Relaxed structures: F-43m ScPdSb(110) on P42/mnm SnO2(110)

3 cells of ScPdSb(110) on 4 of SnO2(110), with [001] along [001]; the film is strained by +1.3% and +0.1% in the plane and −0.6% along its normal. The learned potential PET-MAD placed the film on the substrate, for up to three pairs of terminations. DFT then relaxed up to 6 Å on each side of the interface, with the rest of the substrate held and the rest of the film rigid, and the same atoms of each slab alone.

The interface (96 O, 30 Pd, 30 Sb, 30 Sc and 48 Sn atoms), relaxed in r2SCAN+rVV10:
234
Lattice="6.4097 0 0 0 13.4405 0 0 0 56" pbc="T T F"
O 3.204 0 7.399
O 6.409 0 7.399
O 3.204 6.721 7.399
O 6.409 6.721 7.399
O 1.602 2.111 8.572
O 4.807 2.111 8.572
O 1.602 4.6 8.569
O 4.806 4.6 8.569
Sn 1.602 6.716 8.564
Sn 4.807 6.716 8.564
O 1.602 8.831 8.572
O 4.807 8.831 8.572
O 1.602 11.32 8.569
O 4.806 11.32 8.569
Sn 1.602 13.437 8.564
Sn 4.807 13.437 8.564
Sn 3.204 3.356 8.835
Sn 6.409 3.356 8.835
Sn 3.204 10.076 8.835
Sn 6.409 10.076 8.835
O 0.001 6.716 10.012
O 3.206 6.716 10.012
O 0.001 13.437 10.012
O 3.206 13.437 10.012
O -0.001 3.359 10.828
O 3.204 3.359 10.828
O -0.001 10.08 10.828
O 3.204 10.08 10.828
O 1.603 1.313 12.105
O 4.807 1.313 12.105
Sn 1.602 3.358 12.148
Sn 4.807 3.358 12.148
O 1.602 5.403 12.106
O 4.807 5.403 12.106
Sn 0 6.718 12.058
Sn 3.205 6.718 12.058
O 1.603 8.033 12.105
O 4.807 8.033 12.105
Sn 1.602 10.078 12.148
Sn 4.807 10.078 12.148
O 1.602 12.123 12.106
O 4.807 12.123 12.106
Sn 0 13.438 12.058
Sn 3.205 13.438 12.058
O 0 3.36 13.404
O 3.205 3.36 13.404
O 0 10.08 13.404
O 3.205 10.08 13.404
O 0 0 14.152
O 3.205 0 14.152
O 0 6.72 14.152
O 3.205 6.72 14.152
Sn 1.602 0 15.458
Sn 4.807 0 15.458
O 1.602 2.054 15.458
O 4.807 2.054 15.458
Sn 0 3.36 15.458
Sn 3.205 3.36 15.458
O 1.602 4.666 15.458
O 4.807 4.666 15.458
Sn 1.602 6.72 15.458
Sn 4.807 6.72 15.458
O 1.602 8.774 15.458
O 4.807 8.774 15.458
Sn 0 10.08 15.458
Sn 3.205 10.08 15.458
O 1.602 11.386 15.458
O 4.807 11.386 15.458
O 0 0 16.764
O 3.205 0 16.764
O 0 6.72 16.764
O 3.205 6.72 16.764
O 0 3.36 17.512
O 3.205 3.36 17.512
O 0 10.08 17.512
O 3.205 10.08 17.512
Sn 0 0 18.819
Sn 3.205 0 18.819
O 1.602 1.306 18.819
O 4.807 1.306 18.819
Sn 1.602 3.36 18.819
Sn 4.807 3.36 18.819
O 1.602 5.414 18.819
O 4.807 5.414 18.819
Sn 0 6.72 18.819
Sn 3.205 6.72 18.819
O 1.602 8.026 18.819
O 4.807 8.026 18.819
Sn 1.602 10.08 18.819
Sn 4.807 10.08 18.819
O 1.602 12.134 18.819
O 4.807 12.134 18.819
O 0 3.36 20.125
O 3.205 3.36 20.125
O 0 10.08 20.125
O 3.205 10.08 20.125
O 0 0 20.873
O 3.205 0 20.873
O 0 6.72 20.873
O 3.205 6.72 20.873
Sn 0.016 3.361 22.118
Sn 3.213 3.362 22.14
O 4.801 8.764 22.14
Sn 3.218 10.083 22.133
Sn 6.389 10.084 22.14
O 4.801 11.401 22.134
Sn 4.818 0.007 22.218
O 1.619 2.058 22.19
O 4.813 2.067 22.196
O 1.617 4.665 22.19
O 4.815 4.655 22.194
Sn 1.594 6.731 22.205
Sn 4.815 6.716 22.212
O 1.603 8.789 22.221
O 1.602 11.376 22.214
Sn 1.591 13.432 22.204
O 3.192 0.059 23.505
O 3.198 6.658 23.508
O 0.003 6.728 23.56
O 0.007 13.438 23.57
O 0.065 3.362 24.137
O 3.286 10.094 24.168
O 6.308 10.098 24.166
O 3.219 3.365 24.252
Sn 1.605 10.08 25.231
O 4.803 1.352 25.415
Sn 1.607 3.37 25.423
Sn 4.901 3.36 25.377
O 4.814 5.369 25.433
O 1.687 8.038 25.411
O 4.714 8.091 25.517
O 1.677 12.132 25.451
O 4.71 12.092 25.536
Sn 3.213 0.045 25.56
Sn 3.221 6.689 25.571
Sn 4.763 10.092 25.595
O 1.594 5.382 25.749
Sn 6.392 6.865 25.719
O 1.61 1.361 25.775
Sn 6.389 13.323 25.759
O 6.382 3.338 26.745
O 0.144 10.039 26.693
O 2.938 10.111 26.903
O 2.299 3.413 27.408
Sc 1.181 1.777 28.03
Sc 1.231 5.048 27.999
Sc 1.39 10.247 28.253
Sb 4.109 1.072 28.502
Sb 4.119 5.887 28.482
Pd 5.889 7.917 28.491
Pd 5.946 12.536 28.483
Pd 5.434 3.495 28.756
Sb 4.593 10.233 28.872
Sb 1.027 8.026 30.632
Pd 2.487 1.274 30.688
Sb 0.875 3.492 30.686
Pd 2.479 5.725 30.654
Sc 4.202 7.908 30.719
Pd 2.695 10.227 30.705
Sb 1.03 12.431 30.659
Sc 4.206 12.538 30.741
Sc 4.021 3.504 30.754
Sc 0.938 1.269 32.902
Sb 4.146 1.256 32.919
Pd 5.732 3.508 32.945
Sc 0.939 5.741 32.888
Sb 4.14 5.756 32.908
Pd 5.802 7.977 32.912
Sc 0.991 10.222 32.892
Pd 5.801 12.47 32.924
Sb 4.209 10.222 32.957
Pd 2.561 1.264 35.136
Sb 0.964 3.504 35.134
Sc 4.162 3.505 35.136
Pd 2.561 5.744 35.136
Sb 0.964 7.984 35.134
Sc 4.162 7.985 35.136
Pd 2.561 10.224 35.136
Sb 0.964 12.464 35.134
Sc 4.162 12.465 35.136
Sc 0.957 1.265 37.361
Sb 4.169 1.264 37.359
Pd 5.766 3.504 37.361
Sc 0.957 5.745 37.361
Sb 4.169 5.744 37.359
Pd 5.766 7.984 37.361
Sc 0.957 10.225 37.361
Sb 4.169 10.224 37.359
Pd 5.766 12.464 37.361
Pd 2.561 1.264 39.585
Sb 0.964 3.504 39.583
Sc 4.162 3.505 39.585
Pd 2.561 5.744 39.585
Sb 0.964 7.984 39.583
Sc 4.162 7.985 39.585
Pd 2.561 10.224 39.585
Sb 0.964 12.464 39.583
Sc 4.162 12.465 39.585
Sc 0.957 1.265 41.81
Sb 4.169 1.264 41.808
Pd 5.766 3.504 41.81
Sc 0.957 5.745 41.81
Sb 4.169 5.744 41.808
Pd 5.766 7.984 41.81
Sc 0.957 10.225 41.81
Sb 4.169 10.224 41.808
Pd 5.766 12.464 41.81
Pd 2.561 1.264 44.035
Sb 0.964 3.504 44.032
Sc 4.162 3.505 44.035
Pd 2.561 5.744 44.035
Sb 0.964 7.984 44.032
Sc 4.162 7.985 44.035
Pd 2.561 10.224 44.035
Sb 0.964 12.464 44.032
Sc 4.162 12.465 44.035
Pd 5.765 3.503 46.226
Pd 5.765 7.983 46.226
Pd 5.765 12.463 46.226
Sc 0.946 1.265 46.294
Sb 4.18 1.265 46.254
Sc 0.946 5.745 46.294
Sb 4.18 5.745 46.254
Sc 0.946 10.225 46.294
Sb 4.18 10.225 46.254
Sc 4.109 3.508 48.344
Sc 4.109 7.988 48.344
Sc 4.109 12.469 48.344
Pd 2.5 1.267 48.358
Pd 2.5 5.747 48.358
Pd 2.5 10.227 48.358
Sb 0.88 3.506 48.623
Sb 0.88 7.987 48.623
Sb 0.88 12.467 48.623

The strained slab of F-43m ScPdSb(110) alone (30 Pd, 30 Sb and 30 Sc atoms), relaxed in r2SCAN+rVV10:
90
Lattice="6.4097 0 0 0 13.4405 0 0 0 33.6" pbc="T T F"
Sb 4.061 1.271 6.672
Sb 4.061 5.751 6.672
Sb 4.061 10.231 6.672
Sc 0.899 1.271 6.915
Sc 0.899 5.752 6.915
Sc 0.899 10.232 6.915
Pd 5.732 3.511 6.953
Pd 5.732 7.992 6.953
Pd 5.731 12.472 6.953
Sb 0.982 3.512 9.023
Sc 4.151 3.512 8.982
Sb 0.982 7.992 9.023
Sc 4.151 7.992 8.982
Sb 0.982 12.472 9.023
Sc 4.151 12.473 8.982
Pd 2.524 1.272 9.055
Pd 2.524 5.752 9.055
Pd 2.524 10.232 9.055
Sc 0.943 1.271 11.246
Sb 4.174 1.272 11.236
Pd 5.771 3.512 11.238
Sc 0.943 5.752 11.246
Sb 4.174 5.752 11.237
Pd 5.771 7.992 11.238
Sc 0.943 10.232 11.246
Sb 4.174 10.232 11.236
Pd 5.771 12.472 11.238
Pd 2.563 1.272 13.456
Sb 0.966 3.511 13.454
Sc 4.163 3.512 13.456
Pd 2.563 5.752 13.456
Sb 0.966 7.992 13.454
Sc 4.163 7.992 13.456
Pd 2.563 10.232 13.456
Sb 0.966 12.472 13.454
Sc 4.163 12.473 13.456
Sc 0.958 1.272 15.68
Sb 4.171 1.271 15.678
Pd 5.768 3.512 15.681
Sc 0.958 5.752 15.68
Sb 4.171 5.752 15.678
Pd 5.768 7.992 15.681
Sc 0.958 10.232 15.68
Sb 4.171 10.232 15.678
Pd 5.768 12.472 15.681
Pd 2.563 1.272 17.905
Sb 0.966 3.511 17.903
Sc 4.163 3.512 17.905
Pd 2.563 5.752 17.905
Sb 0.966 7.992 17.903
Sc 4.163 7.992 17.905
Pd 2.563 10.232 17.905
Sb 0.966 12.472 17.903
Sc 4.163 12.473 17.905
Sc 0.958 1.272 20.13
Sb 4.171 1.271 20.128
Pd 5.768 3.512 20.13
Sc 0.958 5.752 20.13
Sb 4.171 5.752 20.128
Pd 5.768 7.992 20.13
Sc 0.958 10.232 20.13
Sb 4.171 10.232 20.128
Pd 5.768 12.472 20.13
Pd 2.563 1.272 22.354
Sb 0.966 3.511 22.352
Sc 4.163 3.512 22.354
Pd 2.563 5.752 22.354
Sb 0.966 7.992 22.352
Sc 4.163 7.992 22.354
Pd 2.563 10.232 22.354
Sb 0.966 12.472 22.352
Sc 4.163 12.473 22.354
Pd 5.766 3.51 24.546
Pd 5.766 7.99 24.546
Pd 5.766 12.471 24.546
Sc 0.948 1.272 24.613
Sb 4.182 1.272 24.574
Sc 0.948 5.753 24.613
Sb 4.182 5.753 24.574
Sc 0.948 10.233 24.613
Sb 4.182 10.233 24.574
Pd 2.501 1.274 26.678
Sc 4.11 3.516 26.664
Pd 2.501 5.754 26.678
Sc 4.11 7.996 26.664
Pd 2.501 10.235 26.678
Sc 4.11 12.476 26.664
Sb 0.882 3.514 26.942
Sb 0.882 7.994 26.942
Sb 0.882 12.474 26.942
